Relaxed crystal structures

Fe3ZnC (Pm-3m), relaxed in PBE:
{"group": "Pm-3m", "cell": {"a": 3.767}, "sites": [["Zn", "1a", 0, 0, 0], ["C", "1b", 0.5, 0.5, 0.5], ["Fe", "3c", 0, 0.5, 0.5]]}

LiFe3C (Pm-3m), relaxed in PBE:
{"group": "Pm-3m", "cell": {"a": 3.77}, "sites": [["Li", "1a", 0, 0, 0], ["C", "1b", 0.5, 0.5, 0.5], ["Fe", "3c", 0, 0.5, 0.5]]}

Fe3SnC (Pm-3m), relaxed in PBE:
{"group": "Pm-3m", "cell": {"a": 3.839}, "sites": [["Sn", "1a", 0, 0, 0], ["C", "1b", 0.5, 0.5, 0.5], ["Fe", "3c", 0, 0.5, 0.5]]}

Fe7BC2 (Cmc21), relaxed in PBE:
{"group": "Cmc2_1", "cell": {"a": 6.812, "b": 12.19, "c": 4.415}, "sites": [["Fe", "4a", 0, 0.6629, 0.8066], ["Fe", "4a", 0, 0.5458, 0.3129], ["Fe", "8b", 0.6904, 0.2193, 0.3001], ["Fe", "4a", 0, 0.8744, 0.0102], ["Fe", "8b", 0.1873, 0.0588, -0.0209], ["B", "4a", 0, 0.8108, 0.5767], ["C", "8b", 0.2812, 0.0908, 0.5774]]}
